Relaxed structures from a DFT study of CH3CCCCH adsorbed on Mo(110)

They can include metastable forms and reference structures, such as a clean host or a free molecule. Learned potentials proposed many of the starting structures, and made any amorphous part.

A slab (C5H4Mo64), relaxed in rev-vdW-DF2 with the first 32 atoms held:
73
Lattice="10.9074 0 0 -3.6358 10.2836 0 0 0 22.5" pbc="T T F"
Mo 0 0 6
Mo 2.727 0 6
Mo 5.454 0 6
Mo 8.181 0 6
Mo -0.909 2.571 6
Mo 1.818 2.571 6
Mo 4.545 2.571 6
Mo 7.272 2.571 6
Mo -1.818 5.142 6
Mo 0.909 5.142 6
Mo 3.636 5.142 6
Mo 6.363 5.142 6
Mo -2.727 7.713 6
Mo 0 7.713 6
Mo 2.727 7.713 6
Mo 5.454 7.713 6
Mo 0.909 1.285 8.226
Mo 3.636 1.285 8.226
Mo 6.363 1.285 8.226
Mo 9.089 1.285 8.226
Mo 0 3.856 8.226
Mo 2.727 3.856 8.226
Mo 5.454 3.856 8.226
Mo 8.181 3.856 8.226
Mo -0.909 6.427 8.226
Mo 1.818 6.427 8.226
Mo 4.545 6.427 8.226
Mo 7.272 6.427 8.226
Mo -1.818 8.998 8.226
Mo 0.909 8.998 8.226
Mo 3.636 8.998 8.226
Mo 6.363 8.998 8.226
Mo 9.985 2.541 10.431
Mo 3.649 5.171 10.434
Mo 2.716 0.009 10.48
Mo 1.805 2.577 10.496
Mo 4.547 2.575 10.465
Mo 7.267 2.567 10.45
Mo 0.924 5.137 10.497
Mo 6.368 5.145 10.45
Mo 9.086 5.137 10.464
Mo 0.012 7.704 10.481
Mo 2.739 7.72 10.454
Mo 5.46 7.722 10.462
Mo 8.177 7.718 10.452
Mo 1.821 10.279 10.454
Mo 4.54 10.274 10.461
Mo 7.261 10.275 10.452
Mo 6.366 1.282 12.594
Mo 9.094 1.291 12.579
Mo 5.493 3.844 12.608
Mo 8.141 3.871 12.608
Mo 4.541 6.421 12.58
Mo 7.276 6.432 12.602
Mo -0.956 6.485 12.643
Mo -1.807 9.009 12.604
Mo 0.896 8.986 12.599
Mo 3.614 8.962 12.595
Mo 6.382 9.033 12.593
Mo 3.67 1.241 12.654
Mo 0.929 1.302 12.704
Mo -0.121 3.835 12.661
Mo 2.857 3.875 12.669
Mo 1.799 6.405 12.712
C 1.378 3.135 14.128
C 1.337 4.561 14.146
C 2.448 2.191 14.206
C 0.279 5.515 14.169
H -0.249 5.689 15.121
H 4.027 1.308 15.432
C 3.107 1.905 15.544
H 3.371 2.848 16.052
H 2.415 1.333 16.184

A slab (C5H4Mo64), relaxed in rev-vdW-DF2 with the first 32 atoms held:
73
Lattice="10.9074 0 0 -3.6358 10.2836 0 0 0 22.5" pbc="T T F"
Mo 0 0 6
Mo 2.727 0 6
Mo 5.454 0 6
Mo 8.181 0 6
Mo -0.909 2.571 6
Mo 1.818 2.571 6
Mo 4.545 2.571 6
Mo 7.272 2.571 6
Mo -1.818 5.142 6
Mo 0.909 5.142 6
Mo 3.636 5.142 6
Mo 6.363 5.142 6
Mo -2.727 7.713 6
Mo 0 7.713 6
Mo 2.727 7.713 6
Mo 5.454 7.713 6
Mo 0.909 1.285 8.226
Mo 3.636 1.285 8.226
Mo 6.363 1.285 8.226
Mo 9.089 1.285 8.226
Mo 0 3.856 8.226
Mo 2.727 3.856 8.226
Mo 5.454 3.856 8.226
Mo 8.181 3.856 8.226
Mo -0.909 6.427 8.226
Mo 1.818 6.427 8.226
Mo 4.545 6.427 8.226
Mo 7.272 6.427 8.226
Mo -1.818 8.998 8.226
Mo 0.909 8.998 8.226
Mo 3.636 8.998 8.226
Mo 6.363 8.998 8.226
Mo 1.809 2.556 10.44
Mo 9.08 5.13 10.444
Mo 2.742 7.731 10.434
Mo 5.445 0.008 10.454
Mo 8.19 0.013 10.466
Mo -0.91 2.571 10.47
Mo 4.551 2.562 10.458
Mo 7.268 2.568 10.463
Mo 0.902 5.131 10.484
Mo 3.638 5.143 10.486
Mo 6.361 5.14 10.461
Mo 0.003 7.716 10.488
Mo 5.468 7.709 10.45
Mo 8.17 7.714 10.458
Mo -0.911 10.28 10.459
Mo 7.269 10.281 10.459
Mo 0.925 1.301 12.59
Mo 3.641 1.259 12.617
Mo 6.342 1.264 12.607
Mo 9.123 1.331 12.589
Mo 5.531 3.795 12.63
Mo 8.188 3.879 12.59
Mo 7.242 6.425 12.624
Mo 3.637 8.996 12.553
Mo 6.351 8.975 12.606
Mo -1.905 9.052 12.617
Mo 2.817 3.751 12.669
Mo 0.081 3.967 12.702
Mo 4.552 6.351 12.671
Mo -1.033 6.482 12.676
Mo 1.908 6.55 12.653
Mo 0.837 8.972 12.676
C 1.647 4.917 14.066
C 0.458 5.749 14.062
C 3.026 5.372 14.179
C 0.433 7.196 14.207
H 3.48 5.582 15.158
H 0.623 8.991 15.442
C 0.526 7.896 15.544
H 1.403 7.534 16.107
H -0.382 7.705 16.14
